Relaxed crystal structures

ScSb (Fm-3m), no spin, relaxed in r2SCAN+rVV10:
{"group": "Fm-3m", "cell": {"a": 5.859}, "sites": [["Sc", "4a", 0, 0, 0], ["Sb", "4b", 0.5, 0.5, 0.5]]}

Sc3SbTe2 (R3m), no spin, relaxed in r2SCAN+rVV10:
{"group": "R3m", "cell": {"a": 4.145, "c": 30.709}, "sites": [["Te", "3a", 0, 0, 0], ["Sc", "3a", 0, 0, 0.5016], ["Sc", "3a", 0, 0, 0.3882], ["Sc", "3a", 0, 0, 0.6107], ["Sb", "3a", 0, 0, 0.2225], ["Te", "3a", 0, 0, 0.7776]]}
